Relaxed structures: Si0.125Ge0.84375Sn0.03125/Ge on Ge(001)

Each layer is strained to the substrate's lattice, and an alloy is one quasirandom cell.

A superlattice of the two layers (Ge89Si5Sn2), relaxed in r2SCAN:
96
Lattice="7.9903 0 0 0 7.9903 0 0 0 33.892" pbc="T T T"
Sn -0.001 3.997 0.7
Ge 3.998 3.998 0.739
Si 0 7.988 0.701
Ge 3.998 7.987 0.719
Ge 1.968 7.988 2.101
Ge 6.024 7.985 2.107
Ge 2.072 3.997 2.214
Ge 5.921 4.001 2.22
Ge 2.004 1.972 3.561
Ge 5.99 1.972 3.563
Ge 2.001 6.018 3.569
Ge 5.992 6.018 3.584
Ge 0.002 1.968 4.977
Ge 3.996 1.975 4.965
Ge 0.009 6.021 5.003
Ge 3.988 6.015 4.979
Si 0.007 0.012 6.379
Ge 3.99 0.006 6.374
Ge 0.008 3.982 6.382
Ge 3.99 3.989 6.369
Ge 6.004 0.009 7.734
Ge 1.989 0.035 7.76
Ge 1.999 3.961 7.811
Ge 5.994 3.989 7.784
Si 2.028 1.973 9.182
Ge 5.961 1.975 9.183
Ge 2.002 6.017 9.159
Ge 5.986 6.018 9.157
Ge 0.03 1.89 10.518
Ge 7.989 6.104 10.543
Si 3.967 1.987 10.557
Ge 3.993 6 10.582
Si 0.004 0.009 11.981
Ge 3.988 0.034 11.965
Sn 0.002 3.991 12.007
Ge 3.985 3.96 11.962
Ge 1.974 0.006 13.374
Ge 6.013 0.014 13.362
Ge 2.096 3.99 13.487
Ge 5.887 3.982 13.474
Ge 2.014 1.971 14.844
Ge 5.974 1.971 14.843
Ge 2.021 6.02 14.831
Ge 5.967 6.019 14.814
Ge 7.988 1.998 16.234
Ge 7.985 5.992 16.212
Ge 3.994 1.961 16.27
Ge 3.998 6.03 16.261
Ge 3.996 3.997 17.635
Ge 7.988 4 17.639
Ge 7.988 7.985 17.641
Ge 3.996 7.988 17.703
Ge 1.998 3.998 19.052
Ge 5.991 3.997 19.055
Ge 1.982 7.987 19.075
Ge 6.006 7.988 19.078
Ge 1.992 2.002 20.471
Ge 5.997 2.002 20.474
Ge 1.993 5.988 20.477
Ge 5.996 5.988 20.478
Ge 0 2.002 21.888
Ge 3.994 1.998 21.88
Ge 0 5.988 21.89
Ge 3.994 5.992 21.884
Ge 0 0 23.296
Ge 3.995 0.001 23.295
Ge 0 3.994 23.297
Ge 3.995 3.994 23.295
Ge 1.998 0 24.71
Ge 5.992 0 24.709
Ge 1.995 3.994 24.703
Ge 5.996 3.994 24.702
Ge 1.995 2.003 26.116
Ge 5.996 2.003 26.116
Ge 1.995 5.987 26.116
Ge 5.996 5.987 26.116
Ge 0 1.998 27.533
Ge 3.995 2.013 27.518
Ge 0 5.992 27.533
Ge 3.995 5.977 27.519
Ge 0.001 0 28.945
Ge 3.995 0 28.89
Ge 0.001 3.995 28.949
Ge 3.995 3.995 28.958
Ge 2.028 0.001 30.32
Ge 5.963 0 30.319
Ge 1.992 3.994 30.371
Ge 5.999 3.994 30.37
Ge 2.015 1.973 31.759
Ge 5.977 1.973 31.756
Ge 2.015 6.017 31.755
Ge 5.977 6.017 31.754
Ge -0.001 1.878 33.131
Ge 0 6.112 33.127
Ge 3.998 1.997 33.203
Ge 3.997 5.992 33.198
